Relaxed point defects in ZnAl4P2Se4 (C222)

Each is one defect in a periodic cell, named by the atoms that it adds and removes. Nearby atoms may have rearranged, and its site needn't be the most stable one. Unless it was free, the lattice is the bulk crystal's, which may come from another functional.

One interstitial P atom (Al20P11Se20Zn5, charge +3), loosely relaxed in r2SCAN:
56
Lattice="2.7334 -8.3785 5.4698 -2.7334 -8.3785 -5.4698 10.9336 0 -5.4698" pbc="T T T"
Al 8.199 -11.227 -8.219
Al 8.214 -5.569 -8.207
Se 9.673 -9.747 -6.989
Se 4.198 -9.752 -6.898
Se 6.81 -6.99 -6.869
P 9.562 -4.16 -6.852
P 6.845 -12.555 -6.816
Zn 8.06 -8.633 -5.604
Al 10.816 -11.251 -5.543
Zn 2.748 -8.378 -5.468
Al 8.192 -2.831 -5.453
Al 8.081 -13.899 -5.37
Al 5.442 -11.194 -5.438
Al 5.463 -5.57 -5.439
Zn -2.578 -8.625 -5.317
P 4.121 -12.582 -4.074
P 9.56 -12.578 -4.087
Se -1.299 -6.982 -4.057
Se 9.587 -6.982 -4.132
P 6.857 -4.215 -4.086
Se 6.93 -15.421 -3.977
Se 1.316 -9.752 -4.012
Se 6.741 -9.761 -3.978
Se 4.188 -7.016 -4.011
Se 9.469 -1.394 -3.987
P 11.794 -7.475 -3.585
Al 2.77 -5.536 -2.769
Al 5.476 -13.947 -2.699
Al 2.781 -11.169 -2.741
Al 8.198 -11.206 -2.702
Al 5.497 -2.821 -2.715
Al 8.131 -5.505 -2.599
Se 4.261 -9.75 -1.475
Se 1.276 -7.016 -1.521
Se 4.026 -15.387 -1.431
Se 9.677 -9.754 -1.449
Se 6.769 -7.048 -1.431
Se 12.361 -6.99 -1.356
P 4.143 -4.219 -1.369
Se 1.545 -1.363 -1.446
P 6.856 -12.582 -1.35
P 1.417 -12.515 -1.333
Zn 2.915 -8.251 -0.166
Al 0.091 -5.482 -0.116
Al 2.776 -13.931 -0.001
Al 5.512 -11.193 0.01
Zn 8.223 -8.397 0.027
Al 5.522 -5.557 0.003
Al 2.832 -2.836 0.003
P 4.102 -12.532 1.371
Se 1.383 -9.741 1.351
P 1.396 -4.188 1.363
Se 6.793 -9.763 1.457
Se 4.263 -7.024 1.472
Al 2.882 -5.472 2.678
Al 2.835 -11.221 2.844

One interstitial P atom (Al20P11Se20Zn5, charge -1), loosely relaxed in r2SCAN:
56
Lattice="2.7334 -8.3785 5.4698 -2.7334 -8.3785 -5.4698 10.9336 0 -5.4698" pbc="T T T"
Al 8.168 -11.269 -8.252
Al 8.188 -5.496 -8.201
Se 6.574 -6.931 -7.103
Se 9.612 -9.811 -7.01
Se 4.125 -9.723 -6.926
P 9.588 -4.111 -6.877
Zn 7.97 -8.606 -5.705
Al 8.154 -13.884 -5.484
Al 5.405 -11.218 -5.516
Al 10.905 -11.197 -5.513
Zn 2.713 -8.33 -5.484
Al 5.456 -5.497 -5.498
Al 8.175 -2.828 -5.49
Al 10.824 -5.618 -5.424
Zn -2.591 -8.446 -5.313
P 8.839 -6.711 -4.851
Se 6.833 -15.365 -4.103
P 4.05 -12.562 -4.127
P 9.541 -12.523 -4.119
Se 6.66 -9.791 -4.055
Se 1.275 -9.728 -4.06
Se 4.149 -6.948 -4.055
P 6.777 -4.115 -4.086
Se 9.485 -1.386 -4.027
Se -1.218 -6.951 -3.937
Se 10.441 -7.032 -3.219
Al 8.245 -5.616 -2.87
Al 5.437 -13.915 -2.773
Al 2.715 -11.166 -2.767
Al 8.163 -11.185 -2.767
Al 5.404 -2.75 -2.787
Al 2.697 -5.524 -2.744
Se 4.157 -9.728 -1.48
Se 6.723 -6.972 -1.528
Se 1.461 -1.34 -1.454
Se 3.995 -15.334 -1.449
P 1.364 -12.534 -1.408
P 6.79 -12.538 -1.405
Se 9.594 -9.778 -1.447
Se 1.274 -6.974 -1.445
P 4.081 -4.153 -1.406
P 9.497 -4.188 -1.413
Se 12.48 -6.891 -1.179
Zn 8.136 -8.345 -0.094
Al 5.451 -5.539 -0.064
Al 2.708 -13.89 0
Al 5.442 -11.169 -0.035
Zn 2.712 -8.345 -0.041
Al 2.716 -2.816 -0.018
P 1.348 -4.2 1.309
P 4.089 -12.52 1.352
Se 1.296 -9.758 1.368
Se 6.694 -9.687 1.395
Se 4.163 -6.976 1.398
Al 2.718 -11.144 2.706
Al 2.73 -5.526 2.696

One interstitial P atom (Al20P11Se20Zn5, charge -3), loosely relaxed in r2SCAN:
56
Lattice="2.7334 -8.3785 5.4698 -2.7334 -8.3785 -5.4698 10.9336 0 -5.4698" pbc="T T T"
Al 8.249 -11.302 -8.205
Al 8.135 -5.566 -8.161
Se 9.631 -9.808 -6.907
Se 4.121 -9.662 -6.931
Se 6.733 -7.032 -6.877
P 9.542 -4.199 -6.852
P 6.881 -12.585 -6.822
Al 5.458 -11.176 -5.604
Al 10.833 -11.342 -5.465
Al 10.915 -5.566 -5.492
Al 5.437 -5.523 -5.489
Al 8.142 -2.871 -5.498
Zn 2.711 -8.413 -5.372
Zn 8.255 -8.364 -5.429
Zn 10.828 -0.039 -5.42
Al 8.073 -13.958 -5.344
Se 6.778 -9.74 -4.095
P 6.791 -4.194 -4.127
P 9.459 -12.607 -4.018
P 4.28 -12.367 -4.045
Se 1.261 -9.851 -4.009
Se -1.382 -7.018 -3.993
Se 4.159 -6.975 -4.011
Se 9.612 -6.911 -4.03
Se 9.467 -1.498 -3.983
Se 6.763 -15.39 -3.938
Al 2.678 -5.515 -2.784
Al 5.314 -13.911 -2.686
Al 2.684 -11.333 -2.716
Al 8.118 -11.186 -2.695
Al 5.482 -2.857 -2.699
Al 8.068 -5.459 -2.609
Se 6.808 -7.223 -1.64
Se 1.216 -6.976 -1.538
P 4.015 -4.172 -1.469
P 1.235 -12.695 -1.383
Se 4.019 -9.777 -1.438
Se 9.591 -9.764 -1.409
Se 3.999 -15.408 -1.29
P 6.756 -12.568 -1.347
Se 1.366 -1.495 -1.285
Se 12.032 -7.049 -1.25
Al 6.06 -5.097 -0.586
Al 2.639 -13.94 0.026
Al 5.384 -11.167 -0.013
Zn 8.111 -8.379 0.021
Zn 2.57 -8.349 -0.033
Al 2.729 -2.962 0.042
P 4.018 -12.548 1.345
Se 1.132 -9.877 1.408
Se 6.719 -9.773 1.448
Se 5.163 -6.096 1.429
P 1.388 -4.324 1.401
P 3.614 -7.686 1.843
Al 2.677 -11.18 2.722
Al 2.65 -5.835 2.744

One interstitial P atom (Al20P11Se20Zn5, charge +2, atomic moments summing to 0.5 μB), loosely relaxed in r2SCAN:
56
Lattice="2.7334 -8.3785 5.4698 -2.7334 -8.3785 -5.4698 10.9336 0 -5.4698" pbc="T T T"
Al 8.215 -11.206 -8.212
Al 8.229 -5.574 -8.203
Se 9.687 -9.762 -6.946
Se 4.194 -9.742 -6.903
Se 6.803 -7.001 -6.889
P 9.59 -4.179 -6.856
P 6.845 -12.528 -6.81
Zn 8.105 -8.579 -5.567
Al 10.891 -11.296 -5.544
Zn 2.765 -8.366 -5.455
Al 5.48 -5.567 -5.451
Al 8.227 -2.833 -5.463
Al 5.446 -11.177 -5.439
Zn -2.596 -8.577 -5.353
Al 8.086 -13.856 -5.342
P 4.124 -12.575 -4.082
P 9.577 -12.563 -4.066
Se 9.49 -6.855 -4.142
P 1.418 -4.215 -4.116
P 6.836 -4.172 -4.096
Se 6.926 -15.401 -3.977
Se 6.76 -9.755 -3.982
Se 1.32 -9.741 -4.023
Se -1.277 -6.995 -4.045
Se 4.232 -7.028 -4.012
Se 9.485 -1.381 -3.995
P 11.577 -7.623 -3.356
Al 2.791 -5.571 -2.762
Al 5.475 -13.939 -2.704
Al 2.769 -11.181 -2.747
Al 8.22 -11.191 -2.701
Al 5.477 -2.798 -2.724
Al 8.11 -5.455 -2.607
Se 4.266 -9.77 -1.495
Se 1.295 -7.01 -1.492
Se 1.507 -1.373 -1.474
Se 4.045 -15.398 -1.437
P 1.413 -12.576 -1.398
P 6.868 -12.579 -1.361
Se 9.681 -9.743 -1.427
Se 6.768 -7.012 -1.426
P 4.134 -4.204 -1.373
Se 12.366 -6.867 -1.255
Zn 2.867 -8.315 -0.144
Al 0.104 -5.497 -0.067
Al 2.772 -13.945 -0.019
Al 5.511 -11.203 -0.001
Zn 8.223 -8.372 0.025
Al 5.499 -5.548 0.013
Al 2.811 -2.809 -0.011
Se 1.49 -9.927 1.245
Se 6.777 -9.745 1.443
Se 4.228 -7.036 1.436
P 1.402 -4.155 1.355
Al 2.824 -5.516 2.638
Al 2.836 -11.27 2.771

One interstitial P atom (Al20P11Se20Zn5, charge -2, atomic moments summing to 0.2 μB), loosely relaxed in r2SCAN:
56
Lattice="2.7334 -8.3785 5.4698 -2.7334 -8.3785 -5.4698 10.9336 0 -5.4698" pbc="T T T"
Al 8.227 -11.282 -8.216
Al 8.137 -5.56 -8.175
Se 9.629 -9.812 -6.919
Se 4.129 -9.677 -6.916
Se 6.741 -7.016 -6.866
P 9.535 -4.189 -6.851
P 6.833 -12.568 -6.834
Al 10.834 -11.347 -5.478
Al 5.517 -11.099 -5.544
Zn 8.266 -8.366 -5.461
Al 5.435 -5.525 -5.471
Al 8.158 -2.848 -5.481
Zn 10.84 -0.025 -5.43
Al 8.041 -13.947 -5.342
Zn 2.732 -8.423 -5.34
P 4.263 -12.395 -4.122
Se 6.798 -9.694 -4.051
Se 9.679 -6.952 -4.059
P 6.798 -4.173 -4.103
P 9.452 -12.604 -4.032
Se 1.26 -9.847 -3.99
Se -1.381 -7.021 -3.989
Se 4.184 -6.979 -3.989
Se 9.465 -1.463 -3.985
Se 6.758 -15.401 -3.935
Al 2.696 -5.518 -2.782
Al 8.197 -5.518 -2.755
Al 5.313 -13.921 -2.697
Al 2.675 -11.357 -2.743
Al 8.128 -11.194 -2.69
Al 5.444 -2.788 -2.74
Se 6.839 -7.101 -1.628
Se 1.232 -6.976 -1.556
Se 4.03 -9.805 -1.464
P 4.048 -4.153 -1.46
P 1.235 -12.711 -1.39
Se 9.59 -9.767 -1.411
Se 4.032 -15.406 -1.253
P 6.757 -12.574 -1.35
Se 1.38 -1.487 -1.291
Se 11.997 -7.048 -1.239
Al 5.906 -5.207 -0.453
Zn 2.563 -8.4 -0.072
Al 0.01 -5.548 -0.055
Al 2.643 -13.942 0.04
Al 5.379 -11.179 -0.02
Zn 8.123 -8.372 0.004
Al 2.728 -2.944 0.057
P 4.028 -12.546 1.357
Se 1.128 -9.891 1.401
Se 6.691 -9.744 1.428
P 1.378 -4.31 1.403
Se 5.149 -6.222 1.51
P 3.513 -7.706 1.848
Al 2.68 -11.174 2.726
Al 2.592 -5.835 2.767

One interstitial Zn atom (Al20P10Se20Zn6, charge +2), loosely relaxed in r2SCAN:
56
Lattice="2.7334 -8.3785 5.4698 -2.7334 -8.3785 -5.4698 10.9336 0 -5.4698" pbc="T T T"
Al 8.199 -11.213 -8.204
Al 8.201 -5.572 -8.204
Se 4.176 -9.751 -6.912
Se 9.649 -9.751 -6.937
Se 6.739 -6.99 -6.93
P 9.568 -4.185 -6.847
Zn 8.108 -8.47 -5.559
Al 5.436 -11.201 -5.469
Al 10.88 -11.244 -5.526
Zn 2.734 -8.377 -5.469
Al 5.456 -5.561 -5.467
Al 8.132 -13.902 -5.412
Zn -2.639 -8.466 -5.38
Al 8.25 -2.866 -5.413
P 4.094 -12.567 -4.091
P 9.565 -12.564 -4.089
Se 9.553 -6.956 -4.126
P 1.373 -4.192 -4.106
P 6.823 -4.191 -4.092
Se 6.914 -15.383 -3.986
Se 1.292 -9.752 -4.029
Se 6.733 -9.744 -4.025
Se -1.271 -6.988 -4.007
Se 4.188 -7.009 -4.029
Se 9.488 -1.373 -4.006
Al 8.135 -11.233 -2.78
Al 2.757 -5.554 -2.759
Al 5.441 -13.933 -2.711
Al 2.737 -11.181 -2.74
Zn 10.933 -8.387 -2.732
Al 8.141 -5.529 -2.678
Al 5.463 -2.804 -2.73
Se 4.196 -9.748 -1.456
Se 1.284 -7.004 -1.484
Se 6.722 -7.013 -1.452
Se 4.013 -15.389 -1.438
P 1.373 -12.567 -1.377
P 6.826 -12.569 -1.364
P 4.107 -4.19 -1.379
P 9.56 -4.191 -1.367
Se 1.465 -1.368 -1.445
Se 9.539 -9.796 -1.335
Se 12.315 -6.953 -1.344
Zn 2.824 -8.268 -0.096
Al 0.068 -5.524 -0.057
Al 2.741 -13.938 -0.005
Al 5.467 -11.192 0
Al 5.465 -5.538 0.001
Al 2.765 -2.823 -0.002
Zn 8.107 -8.268 0.098
Se 1.391 -9.795 1.335
P 1.371 -4.188 1.368
Se 6.739 -9.75 1.456
Se 4.21 -7.015 1.454
Al 2.793 -5.527 2.675
Al 2.795 -11.234 2.776

One interstitial Al atom (Al21P10Se20Zn5, charge +3), relaxed in r2SCAN:
56
Lattice="2.7334 -8.3785 5.4698 -2.7334 -8.3785 -5.4698 10.9336 0 -5.4698" pbc="T T T"
Al 8.2 -11.217 -8.205
Al 8.2 -5.59 -8.206
Se 9.654 -9.738 -6.967
Se 4.185 -9.734 -6.918
Se 6.751 -6.997 -6.915
P 6.82 -12.555 -6.829
P 9.565 -4.206 -6.839
Al 10.839 -11.255 -5.555
Zn 8.071 -8.534 -5.59
Al 5.41 -11.194 -5.466
Zn 2.734 -8.38 -5.468
Al 5.452 -5.568 -5.463
Al 8.088 -13.899 -5.395
Zn -2.604 -8.534 -5.35
Al 8.292 -2.875 -5.386
P 4.093 -12.569 -4.081
P 9.566 -12.584 -4.099
Se 9.553 -6.979 -4.124
P 6.83 -4.19 -4.106
Se 6.916 -15.393 -3.96
Se 1.282 -9.736 -4.022
Se 6.703 -9.739 -4.015
Se -1.283 -6.996 -4.025
Se 4.181 -7.008 -4.027
Se 9.48 -1.362 -3.975
Al 2.719 -11.182 -2.753
Al 8.11 -11.25 -2.821
Al 2.751 -5.543 -2.775
Al 5.446 -13.921 -2.695
Al 10.934 -8.383 -2.735
Al 5.481 -2.804 -2.716
Al 8.119 -5.507 -2.645
Se 4.17 -9.757 -1.451
Se 1.283 -7.017 -1.508
Se 6.704 -7.015 -1.456
Se 1.498 -1.359 -1.457
Se 4.02 -15.389 -1.44
P 1.371 -12.567 -1.361
P 6.84 -12.554 -1.352
P 4.102 -4.19 -1.39
Se 9.553 -9.784 -1.35
Se 12.315 -6.979 -1.346
Zn 2.858 -8.22 -0.124
Al 0.112 -5.52 -0.077
Al 2.749 -13.947 -0.007
Al 5.466 -11.179 -0.002
Al 5.464 -5.519 -0.002
Al 2.787 -2.815 -0.006
Zn 8.074 -8.219 0.128
P 4.094 -12.552 1.353
Se 1.379 -9.786 1.35
P 1.379 -4.176 1.36
Se 6.764 -9.761 1.451
Se 4.228 -7.012 1.458
Al 2.814 -5.504 2.647
Al 2.822 -11.251 2.822

One interstitial Al atom (Al21P10Se20Zn5, charge +2, atomic moments summing to 0.2 μB), relaxed in r2SCAN:
56
Lattice="2.7334 -8.3785 5.4698 -2.7334 -8.3785 -5.4698 10.9336 0 -5.4698" pbc="T T T"
Al 8.194 -11.229 -8.209
Al 8.203 -5.565 -8.209
Se 9.637 -9.734 -6.962
Se 4.174 -9.73 -6.915
Se 6.764 -6.987 -6.91
P 6.819 -12.546 -6.822
P 9.57 -4.205 -6.842
Al 10.828 -11.273 -5.568
Zn 8.08 -8.519 -5.571
Al 5.41 -11.199 -5.468
Zn 2.74 -8.375 -5.452
Al 5.46 -5.56 -5.463
Al 8.094 -13.873 -5.398
Zn -2.614 -8.533 -5.358
Al 8.294 -2.903 -5.384
P 4.095 -12.574 -4.08
P 9.565 -12.579 -4.098
Se 9.562 -6.967 -4.119
P 6.818 -4.183 -4.096
Se 6.929 -15.397 -3.968
Se 1.273 -9.738 -4.027
Se 6.699 -9.737 -4.015
Se -1.288 -6.999 -4.027
Se 4.201 -7.016 -4.02
Se 9.475 -1.36 -3.982
Al 8.112 -11.261 -2.822
Al 2.711 -11.19 -2.759
Al 2.755 -5.553 -2.769
Al 5.459 -13.924 -2.706
Al 10.927 -8.383 -2.741
Al 8.127 -5.479 -2.654
Al 5.47 -2.804 -2.715
Se 1.291 -7.02 -1.499
Se 6.727 -7.003 -1.452
Se 1.487 -1.36 -1.461
Se 4.035 -15.382 -1.429
P 1.374 -12.571 -1.364
P 6.839 -12.559 -1.352
Se 4.155 -9.764 -1.446
Se 9.554 -9.784 -1.352
P 4.101 -4.195 -1.387
Se 12.314 -6.985 -1.349
Zn 2.839 -8.238 -0.103
Al 0.114 -5.491 -0.087
Al 2.745 -13.941 -0.004
Al 5.466 -11.186 -0.003
Al 5.465 -5.523 -0.002
Al 2.773 -2.826 -0.012
Zn 8.098 -8.229 0.11
Se 1.364 -9.789 1.35
P 4.106 -12.565 1.356
Se 6.761 -9.752 1.442
P 1.38 -4.174 1.361
Se 4.226 -7.016 1.461
Al 2.806 -5.496 2.651
Al 2.821 -11.272 2.816

Se in place of one Al atom (Al19P10Se21Zn5, charge +1), relaxed in r2SCAN:
55
Lattice="2.7334 -8.3785 5.4698 -2.7334 -8.3785 -5.4698 10.9336 0 -5.4698" pbc="T T T"
Al 8.201 -11.204 -8.206
Se 8.198 -5.571 -8.211
Se 4.192 -9.761 -6.902
Se 9.612 -9.754 -6.885
P 6.857 -12.567 -6.826
P 9.562 -4.115 -6.846
Se 6.526 -7.128 -6.745
Al 8.216 -13.958 -5.474
Al 5.468 -11.216 -5.462
Zn 2.733 -8.379 -5.48
Al 10.919 -5.581 -5.47
Zn 8.163 -8.386 -5.421
Al 5.387 -5.558 -5.355
Al 8.139 -2.786 -5.437
Se -1.048 -7.134 -4.19
P 4.106 -12.569 -4.096
P 9.568 -12.491 -4.093
Se 1.28 -9.764 -4.052
P 6.828 -4.189 -4.071
Se 9.527 -1.378 -4.059
Se 6.957 -15.373 -4.015
Se 6.761 -9.796 -3.994
Se 4.119 -7.029 -3.958
Se 9.627 -6.992 -4.028
Al 5.501 -13.925 -2.755
Al 2.74 -11.187 -2.752
Al 8.203 -5.555 -2.708
Al 2.698 -5.549 -2.72
Al 5.461 -2.81 -2.723
Al 8.184 -11.175 -2.641
Se 4.077 -15.407 -1.525
Se 1.247 -6.998 -1.455
Se 1.443 -1.421 -1.49
P 1.37 -12.569 -1.404
Se 4.166 -9.746 -1.444
Se 9.652 -9.719 -1.433
Se 6.763 -7 -1.43
Se 12.252 -6.991 -1.436
P 4.097 -4.196 -1.379
P 6.833 -12.577 -1.335
Al 2.811 -13.94 -0.119
Al 0.062 -11.167 -0.039
Al 5.464 -11.183 -0.002
Zn 2.729 -8.35 -0.027
Zn 8.207 -8.349 0.028
Al 5.467 -5.548 -0.002
Al 2.733 -2.841 -0.019
P 4.098 -12.581 1.334
Se 1.281 -9.721 1.428
Se 6.77 -9.75 1.436
Se 4.173 -7 1.428
P 1.344 -4.186 1.351
Al 2.746 -11.179 2.636
Al 2.731 -5.555 2.7
Zn 2.786 -8.392 5.422

Se in place of one Al atom (Al19P10Se21Zn5, charge +2, atomic moments summing to 0.6 μB), relaxed in r2SCAN:
55
Lattice="2.7334 -8.3785 5.4698 -2.7334 -8.3785 -5.4698 10.9336 0 -5.4698" pbc="T T T"
Al 8.201 -11.229 -8.206
Se 8.192 -5.512 -8.208
Se 9.626 -9.778 -6.896
Se 4.208 -9.731 -6.882
P 6.85 -12.571 -6.817
Se 6.574 -7.127 -6.826
P 9.574 -4.125 -6.843
Al 8.192 -13.982 -5.476
Zn 2.731 -8.345 -5.475
Al 5.466 -11.218 -5.449
Zn 8.192 -8.407 -5.436
Al 5.396 -5.545 -5.378
Al 8.127 -2.78 -5.441
P 4.084 -12.556 -4.091
P 9.553 -12.497 -4.093
Se 1.254 -9.728 -4.065
Se -1.087 -7.146 -4.109
P 6.84 -4.194 -4.079
Se 6.925 -15.374 -4.006
Se 6.774 -9.793 -4.001
Se 4.158 -7.039 -3.979
Se 9.621 -7.001 -4.041
Se 9.519 -1.402 -4.047
Al 5.467 -13.922 -2.749
Al 2.722 -11.172 -2.737
Al 8.203 -5.564 -2.705
Al 2.733 -5.548 -2.727
Al 5.475 -2.794 -2.738
Al 8.179 -11.16 -2.619
Se 4.042 -15.417 -1.501
Se 1.28 -7.006 -1.468
Se 1.429 -1.429 -1.485
P 1.361 -12.577 -1.397
Se 4.165 -9.743 -1.447
Se 9.658 -9.705 -1.437
Se 6.752 -7.001 -1.441
Se 12.263 -7.002 -1.415
P 4.117 -4.184 -1.385
P 6.823 -12.579 -1.343
Al 2.803 -13.932 -0.098
Al 0.074 -11.166 -0.036
Al 5.465 -11.177 -0.001
Zn 2.747 -8.348 -0.016
Zn 8.191 -8.344 0.015
Al 0.009 -5.611 -0.002
Al 5.468 -5.55 -0.003
Al 2.735 -2.845 -0.03
Zn 0.034 -0.045 -0.035
P 4.108 -12.586 1.339
P 1.347 -4.191 1.339
Se 1.276 -9.713 1.428
Se 6.771 -9.744 1.439
Se 4.181 -6.997 1.437
Al 2.747 -11.172 2.613
Al 2.727 -5.563 2.698

P in place of one Zn atom (Al20P11Se20Zn4, charge +3), loosely relaxed in r2SCAN:
55
Lattice="2.7334 -8.3785 5.4698 -2.7334 -8.3785 -5.4698 10.9336 0 -5.4698" pbc="T T T"
Al 8.296 -11.2 -8.125
Al 8.117 -5.565 -8.132
Se 4.261 -9.764 -6.971
Se 9.69 -9.73 -6.888
P 6.869 -12.573 -6.849
Se 6.779 -7.031 -6.838
P 9.565 -4.179 -6.847
Al 8.11 -2.824 -5.558
P 10.931 -16.747 -5.465
Al 5.485 -11.208 -5.458
Zn 2.842 -8.365 -5.488
Al 10.932 -5.548 -5.469
Al 8.139 -13.942 -5.385
Zn 8.247 -8.4 -5.387
Al 5.466 -5.537 -5.445
P 4.105 -12.583 -4.111
P 9.569 -12.595 -4.093
Se -1.319 -7.182 -4.054
P 6.857 -4.156 -4.084
Se 9.542 -1.214 -4.073
Se 6.884 -15.424 -4.017
Se 6.761 -9.759 -4.016
Se 1.355 -9.721 -4.031
Se 4.2 -6.981 -3.997
Se 9.719 -6.982 -3.966
Al 5.464 -13.942 -2.736
Al 2.767 -11.208 -2.744
Al 8.171 -11.21 -2.727
Al 8.209 -5.553 -2.73
Al 2.726 -5.548 -2.748
Al 5.465 -2.793 -2.743
Se 4.046 -15.426 -1.451
Se 4.179 -9.752 -1.463
Se 1.212 -6.972 -1.512
Se 6.733 -6.981 -1.478
P 1.364 -12.593 -1.381
P 6.825 -12.582 -1.363
Se 9.585 -9.719 -1.444
Se 12.257 -7.187 -1.41
P 4.076 -4.151 -1.389
Se 1.373 -1.209 -1.383
Al 2.793 -13.937 -0.085
Zn 2.682 -8.402 -0.095
Al 0.002 -11.229 0
Al 5.449 -11.203 -0.017
Zn 8.098 -8.36 0.009
Al 5.464 -5.539 -0.031
Al 2.822 -2.824 0.089
P 4.065 -12.564 1.379
Se 1.241 -9.72 1.415
Se 4.149 -7.034 1.36
P 1.37 -4.182 1.38
Se 6.68 -9.757 1.487
Al 2.627 -11.198 2.649
Al 2.82 -5.567 2.659

Zn in place of one Se atom (Al20P10Se19Zn6, charge +2), loosely relaxed in r2SCAN:
55
Lattice="2.7334 -8.3785 5.4698 -2.7334 -8.3785 -5.4698 10.9336 0 -5.4698" pbc="T T T"
Al 8.167 -11.198 -8.201
Al 8.255 -5.555 -8.181
Se 9.613 -9.66 -6.962
Se 6.773 -7.006 -6.971
Se 4.177 -9.743 -6.92
P 9.591 -4.153 -6.852
P 6.823 -12.562 -6.826
Al 5.453 -11.187 -5.463
Zn 2.756 -8.338 -5.524
Al 5.468 -5.543 -5.508
Al 8.134 -2.834 -5.49
Al 8.167 -13.928 -5.435
Zn 8.156 -8.324 -5.439
Al 10.899 -5.509 -5.437
P 9.625 -12.591 -4.127
P 4.047 -12.534 -4.108
Se 1.228 -9.664 -4.053
Se 4.188 -6.995 -4.059
P 6.815 -4.196 -4.105
Se 6.856 -15.371 -4.023
Se 6.784 -9.767 -4.032
Se 9.651 -6.99 -4.026
Se 9.426 -1.382 -4.004
Zn -0.479 -7.555 -3.251
Al 8.223 -11.22 -2.753
Al 2.786 -5.507 -2.788
Al 5.462 -2.789 -2.765
Al 5.417 -13.909 -2.748
Al 2.705 -11.189 -2.705
Al 8.192 -5.549 -2.734
Se 9.635 -9.751 -1.465
Se 4.169 -9.726 -1.495
Se 6.737 -6.982 -1.459
Se 1.28 -6.944 -1.469
Se 1.463 -1.356 -1.503
Se 3.965 -15.393 -1.449
P 1.338 -12.594 -1.351
P 6.827 -12.57 -1.404
Se 12.238 -6.961 -1.412
P 4.102 -4.151 -1.385
Zn 13.397 -8.7 -0.252
Al 5.477 -11.183 -0.056
Al 2.764 -13.931 0.019
Al 0.004 -11.174 -0.028
Zn 2.748 -8.442 -0.009
Zn 8.177 -8.366 -0.031
Al 5.452 -5.541 -0.023
Al 2.708 -2.817 -0.025
P 4.11 -12.549 1.352
Se 1.258 -9.723 1.421
Se 6.735 -9.746 1.411
Se 4.14 -6.994 1.394
P 1.357 -4.154 1.377
Al 2.724 -11.181 2.677
Al 2.731 -5.56 2.705

Zn in place of one Se atom (Al20P10Se19Zn6, charge +4), loosely relaxed in r2SCAN:
55
Lattice="2.7334 -8.3785 5.4698 -2.7334 -8.3785 -5.4698 10.9336 0 -5.4698" pbc="T T T"
Al 8.112 -11.248 -8.276
Al 7.817 -5.218 -7.851
Se 4.178 -9.731 -6.982
Se 6.66 -7.014 -6.928
Se 9.473 -9.798 -6.792
P 9.552 -4.125 -6.821
Zn 2.85 -8.222 -5.636
Al 8.146 -13.937 -5.482
Al 5.446 -11.159 -5.515
Al 5.393 -5.509 -5.464
Al 10.813 -5.518 -5.405
Al 8.109 -2.769 -5.439
Zn 8.067 -8.217 -5.334
P 4.092 -12.55 -4.162
Se 1.365 -9.769 -4.244
Se 6.92 -15.397 -4.054
P 9.512 -12.535 -4.128
P 6.794 -4.184 -4.107
Se 6.682 -9.713 -4.03
Se 4.182 -7.02 -4.031
Se 9.632 -6.998 -3.979
Se 9.435 -1.319 -3.996
Al 5.501 -13.906 -2.846
Al 2.789 -11.183 -2.785
Al 8.149 -11.118 -2.752
Al 2.791 -5.512 -2.836
Al 5.435 -2.781 -2.777
Al 8.142 -5.545 -2.718
Zn 0.24 -8.684 -2.491
Se 4.005 -15.39 -1.573
Se 1.449 -1.36 -1.557
Se 4.161 -9.711 -1.488
Se 9.628 -9.718 -1.463
Se 6.711 -7.007 -1.472
P 1.33 -12.501 -1.446
P 6.804 -12.539 -1.413
Se 1.328 -6.902 -1.395
Se 12.259 -6.927 -1.435
P 4.085 -4.177 -1.411
P 9.536 -4.182 -1.383
Al 3.084 -13.597 -0.416
Zn 13.323 -8.758 -0.362
Al 2.629 -2.883 -0.114
Al 5.497 -11.129 -0.039
Zn 8.172 -8.344 -0.032
Al 5.455 -5.551 -0.045
Al 0.042 -11.217 0.064
Zn 2.804 -8.426 0.053
P 4.102 -12.538 1.337
P 1.34 -4.178 1.349
Se 1.254 -9.7 1.441
Se 6.734 -9.705 1.423
Se 4.193 -6.991 1.427
Al 2.69 -11.185 2.657
Al 2.745 -5.566 2.667

Zn in place of one Se atom (Al20P10Se19Zn6, charge -2), loosely relaxed in r2SCAN:
55
Lattice="2.7334 -8.3785 5.4698 -2.7334 -8.3785 -5.4698 10.9336 0 -5.4698" pbc="T T T"
Al 8.162 -11.169 -8.226
Al 8.256 -5.676 -8.151
Se 4.156 -9.765 -6.884
Se 9.623 -9.772 -6.893
P 6.87 -12.578 -6.829
Se 6.644 -6.983 -6.813
P 9.505 -4.148 -6.803
Al 8.311 -13.926 -5.484
Al 5.485 -11.21 -5.48
Zn 2.674 -8.343 -5.505
Zn 8.164 -8.349 -5.489
Al 10.877 -5.488 -5.459
Al 5.395 -5.547 -5.419
Al 8.164 -2.831 -5.431
Zn -2.44 -8.588 -5.231
Se 6.986 -15.342 -4.064
P 4.109 -12.559 -4.116
P 9.613 -12.579 -4.056
Se 1.266 -9.752 -4.068
P 6.782 -4.195 -4.068
Se 6.766 -9.767 -4.029
Zn -1.25 -7.041 -4.002
Se 4.087 -6.992 -3.999
Se 9.638 -6.989 -4.017
Se 9.396 -1.409 -3.993
Al 5.53 -13.915 -2.778
Al 2.716 -11.198 -2.756
Al 8.244 -11.204 -2.751
Al 2.659 -5.504 -2.77
Al 8.209 -5.531 -2.731
Al 5.444 -2.805 -2.723
Se 4.109 -15.382 -1.597
Se 1.418 -1.498 -1.564
Se 4.153 -9.717 -1.479
Se 1.17 -6.938 -1.498
P 1.413 -12.585 -1.391
P 6.843 -12.526 -1.38
Se 9.658 -9.744 -1.441
Se 6.776 -6.975 -1.433
P 4.079 -4.193 -1.382
Se 12.384 -7 -1.344
Zn 2.652 -8.362 -0.075
Al 2.788 -14.058 0.005
Al 0.019 -11.256 -0.007
Al 5.475 -11.146 -0.022
Zn 8.265 -8.34 0
Al 5.454 -5.539 -0.01
Al 2.688 -2.822 -0.036
P 4.125 -12.532 1.27
Se 1.278 -9.757 1.404
Se 6.804 -9.715 1.409
Se 4.123 -6.992 1.371
P 1.358 -4.172 1.387
Al 2.689 -11.288 2.662
Al 2.742 -5.547 2.751
